Relaxed structures: F-43m TaRuSb(110) on I-42d CuGaS2(110)

3 cells of TaRuSb(110) on 2 of CuGaS2(110), with [1-1-2] along [1-10]; the film is strained by −0.2% and −1.6% in the plane and +1.0% along its normal. The learned potential PET-MAD placed the film on the substrate, for up to three pairs of terminations. DFT then relaxed up to 6 Å on each side of the interface, with the rest of the substrate held and the rest of the film rigid, and the same atoms of each slab alone.

The interface (24 Cu, 24 Ga, 33 Ru, 48 S, 33 Sb and 33 Ta atoms), relaxed in r2SCAN+rVV10:
195
Lattice="4.3727 6.0972 0 -8.5019 6.0972 0 0 0 60.48" pbc="T T F"
S -3.189 2.337 7.684
S -5.254 8.434 7.684
S -7.486 5.406 8.008
S -1.048 5.406 8.008
Cu -1.369 3.237 8.537
Ga -5.573 6.471 8.529
Ga 0.864 6.471 8.529
Cu -3.434 9.334 8.537
Cu -6.149 8.968 9.705
Cu 0.289 8.968 9.705
S 0.088 2.283 9.916
S -4.242 5.25 9.883
S 2.195 5.25 9.883
Ga -2.126 6.092 9.881
Ga 4.312 6.092 9.881
S -1.976 8.38 9.916
S -3.174 2.287 11.75
Cu -5.294 6.093 11.745
Cu 1.143 6.093 11.745
S -5.239 8.384 11.75
Ga -1.013 3.061 11.76
S -7.455 5.346 11.767
S -1.018 5.346 11.767
Ga -3.078 9.158 11.76
Cu 0 0 13.636
S 0.029 2.285 13.637
Ga -4.251 3.049 13.636
Ga 2.186 3.049 13.636
S -4.22 5.337 13.634
S 2.218 5.337 13.634
Cu -2.065 6.097 13.636
S -2.035 8.382 13.637
S -3.187 2.288 15.513
Cu -1.032 3.049 15.512
S -1.003 5.334 15.51
Ga -5.283 6.097 15.512
Ga 1.154 6.097 15.512
S -5.252 8.385 15.513
Cu -3.097 9.146 15.512
S -3.067 11.431 15.51
Ga 0 0 17.387
S 0.031 2.288 17.386
Cu -4.251 3.049 17.387
Cu 2.186 3.049 17.387
S -4.221 5.334 17.389
S 2.216 5.334 17.389
Ga -2.065 6.097 17.387
S -2.033 8.385 17.386
Ga -1.032 3.049 19.263
S -7.438 5.337 19.265
S -1.001 5.337 19.265
Cu -5.283 6.097 19.263
Cu 1.154 6.097 19.263
S -5.254 8.382 19.261
S 1.183 8.382 19.261
Ga -3.097 9.146 19.263
Cu 0 0 21.139
S 0.029 2.285 21.141
Ga -4.251 3.049 21.139
Ga 2.186 3.049 21.139
S -4.22 5.337 21.137
S 2.218 5.337 21.137
Cu -2.065 6.097 21.139
S -2.035 8.382 21.141
S -3.187 2.288 23.016
Cu -1.032 3.049 23.015
S -1.003 5.334 23.013
Ga -5.283 6.097 23.015
Ga 1.154 6.097 23.015
S -5.252 8.385 23.016
Cu -3.097 9.146 23.015
S -3.067 11.431 23.013
S 0.108 2.25 24.822
Cu -4.307 3.146 24.823
S 2.225 5.293 24.869
Ga -2.091 6.139 24.879
S -2.051 8.424 24.878
Cu -6.253 9.122 24.909
Ga -4.098 12.163 24.926
S -4.267 5.415 24.968
S 1.205 8.224 26.493
Ga -1.082 2.987 26.61
Cu 0.913 5.956 26.625
S -1.248 5.231 26.803
S -7.312 5.368 26.815
S -5.196 8.598 26.829
Cu -5.172 6.276 26.927
Ga -2.995 9.156 26.866
S -1.748 7.857 28.246
S 0.238 2.531 28.393
Cu -2.986 5.004 28.496
S 2.278 5.823 28.477
Ga 0.375 8.834 28.508
Cu -8.301 6.241 28.644
Ga 2.449 3.532 28.779
S -4.896 6.205 29.273
Ta 1.19 5.99 30.617
Ru -0.784 7.659 30.602
Ru 0.586 3.509 30.71
Ta -4.399 4.128 30.664
Sb -1.608 5.058 30.687
Sb -3.077 9.133 30.704
Ta -5.697 7.965 30.828
Ru -6.622 5.497 30.862
Sb -0.089 0.97 30.999
Ta -2.273 7.073 32.834
Sb 0.536 8.108 32.849
Ta -0.931 3.037 32.876
Sb 1.924 4.008 32.919
Ru -3.021 4.536 32.913
Ru 2.651 6.549 32.894
Sb -5.192 5.99 33.01
Ru -4.44 8.533 32.962
Ta -3.689 11.055 32.966
Sb -0.291 0.967 35.096
Ru 0.491 3.501 35.093
Ta -4.483 3.991 35.104
Sb -1.646 5.047 35.109
Ru -6.645 5.516 35.134
Ta 1.248 6.038 35.082
Ru -0.855 7.57 35.068
Ta -5.89 8.062 35.124
Sb -3.012 9.068 35.129
Ta -0.946 2.985 37.294
Sb 1.907 4.005 37.291
Ru -3.068 4.508 37.291
Sb -5.219 6.038 37.291
Ru 2.681 6.541 37.291
Ta -2.322 7.05 37.294
Sb 0.531 8.07 37.291
Ru -4.445 8.573 37.291
Ta -3.698 11.115 37.294
Sb -0.279 0.957 39.484
Ru 0.495 3.492 39.485
Ta -4.508 4.001 39.487
Sb -1.656 5.022 39.484
Ru -6.631 5.525 39.485
Ta 1.241 6.034 39.487
Ru -0.882 7.557 39.485
Ta -5.885 8.066 39.487
Sb -3.032 9.087 39.484
Ta -0.946 2.985 41.68
Sb 1.907 4.005 41.678
Ru -3.068 4.508 41.678
Sb -5.219 6.038 41.678
Ru 2.681 6.541 41.678
Ta -2.322 7.05 41.68
Sb 0.531 8.07 41.678
Ru -4.445 8.573 41.678
Ta -3.698 11.115 41.68
Sb -0.279 0.957 43.871
Ru 0.495 3.492 43.871
Ta -4.508 4.001 43.874
Sb -1.656 5.022 43.871
Ru -6.631 5.525 43.871
Ta 1.241 6.034 43.874
Ru -0.882 7.557 43.871
Ta -5.885 8.066 43.874
Sb -3.032 9.087 43.871
Ta -0.946 2.985 46.067
Sb 1.907 4.005 46.064
Ru -3.068 4.508 46.065
Sb -5.219 6.038 46.064
Ru 2.681 6.541 46.065
Ta -2.322 7.05 46.067
Sb 0.531 8.07 46.064
Ru -4.445 8.573 46.065
Ta -3.698 11.115 46.067
Ru 0.495 3.491 48.231
Ta -4.516 3.997 48.224
Ru -6.631 5.523 48.231
Ta 1.233 6.029 48.224
Ru -0.882 7.556 48.231
Ta -5.893 8.062 48.224
Sb -0.282 0.956 48.27
Sb -1.659 5.021 48.27
Sb -3.035 9.086 48.27
Sb 1.918 4.01 50.374
Ru -3.109 4.493 50.43
Sb -5.208 6.043 50.374
Ru 2.64 6.526 50.43
Sb 0.541 8.075 50.374
Ru -4.486 8.558 50.43
Ta -0.94 2.982 50.501
Ta -2.316 7.047 50.501
Ta -3.692 11.112 50.501
Ru 0.522 3.499 52.49
Ta -4.514 3.999 52.491
Ru -6.604 5.531 52.49
Ta 1.235 6.032 52.491
Ru -0.855 7.563 52.49
Ta -5.891 8.064 52.491
Sb -0.379 0.922 52.806
Sb -1.755 4.987 52.806
Sb -3.132 9.052 52.806

The strained slab of F-43m TaRuSb(110) alone (33 Ru, 33 Sb and 33 Ta atoms), relaxed in r2SCAN+rVV10:
99
Lattice="4.3727 6.0972 0 -8.5019 6.0972 0 0 0 35.84" pbc="T T F"
Sb -0.509 0.966 6.731
Sb -1.886 5.031 6.731
Sb -3.262 9.096 6.731
Ru 0.444 3.562 7.101
Ta -4.597 4.049 7.132
Ru -6.681 5.594 7.101
Ta 1.152 6.081 7.132
Ru -0.932 7.627 7.101
Ta -5.974 8.114 7.132
Ta -0.954 3.054 9.095
Ru -3.146 4.56 9.148
Ru 2.603 6.593 9.148
Ta -2.33 7.119 9.095
Ru -4.522 8.625 9.148
Ta -3.707 11.184 9.095
Sb 1.881 4.074 9.206
Sb -5.245 6.106 9.207
Sb 0.504 8.138 9.207
Sb -0.33 1.018 11.333
Sb -1.706 5.083 11.333
Sb -3.083 9.148 11.333
Ru 0.445 3.554 11.353
Ta -4.554 4.057 11.359
Ru -6.681 5.586 11.353
Ta 1.195 6.09 11.359
Ru -0.932 7.619 11.353
Ta -5.931 8.122 11.359
Ta -0.995 3.043 13.536
Sb 1.857 4.064 13.533
Ru -3.118 4.567 13.533
Sb -5.268 6.096 13.533
Ru 2.631 6.599 13.533
Ta -2.372 7.108 13.536
Sb 0.481 8.129 13.533
Ru -4.494 8.631 13.533
Ta -3.748 11.173 13.536
Sb -0.329 1.015 15.726
Ru 0.445 3.55 15.727
Ta -4.558 4.059 15.729
Sb -1.706 5.08 15.726
Ru -6.681 5.583 15.727
Ta 1.191 6.092 15.729
Ru -0.932 7.615 15.727
Ta -5.935 8.124 15.729
Sb -3.082 9.145 15.726
Ta -0.995 3.043 17.922
Sb 1.857 4.064 17.92
Ru -3.118 4.567 17.92
Sb -5.268 6.096 17.92
Ru 2.631 6.599 17.92
Ta -2.372 7.108 17.922
Sb 0.481 8.129 17.92
Ru -4.494 8.631 17.92
Ta -3.748 11.173 17.922
Sb -0.329 1.015 20.113
Ru 0.445 3.55 20.113
Ta -4.558 4.059 20.116
Sb -1.706 5.08 20.113
Ru -6.681 5.583 20.113
Ta 1.191 6.092 20.116
Ru -0.932 7.615 20.113
Ta -5.935 8.124 20.116
Sb -3.082 9.145 20.113
Ta -0.995 3.043 22.309
Sb 1.857 4.064 22.306
Ru -3.118 4.567 22.307
Sb -5.268 6.096 22.306
Ru 2.631 6.599 22.307
Ta -2.372 7.108 22.309
Sb 0.481 8.129 22.306
Ru -4.494 8.631 22.307
Ta -3.748 11.173 22.309
Sb -0.332 1.014 24.512
Ru 0.445 3.549 24.473
Ta -4.566 4.055 24.466
Sb -1.708 5.079 24.512
Ru -6.681 5.582 24.473
Ta 1.183 6.088 24.466
Ru -0.931 7.614 24.473
Ta -5.942 8.12 24.466
Sb -3.085 9.144 24.512
Sb 1.868 4.069 26.616
Sb -5.258 6.101 26.616
Sb 0.491 8.133 26.616
Ta -0.989 3.041 26.743
Ru -3.159 4.551 26.672
Ru 2.59 6.584 26.672
Ta -2.366 7.106 26.743
Ru -4.535 8.616 26.672
Ta -3.742 11.17 26.743
Ru 0.472 3.557 28.732
Ta -4.564 4.058 28.733
Ru -6.653 5.589 28.732
Ta 1.185 6.09 28.733
Ru -0.904 7.622 28.732
Ta -5.941 8.122 28.733
Sb -0.428 0.981 29.048
Sb -1.805 5.045 29.048
Sb -3.181 9.11 29.048
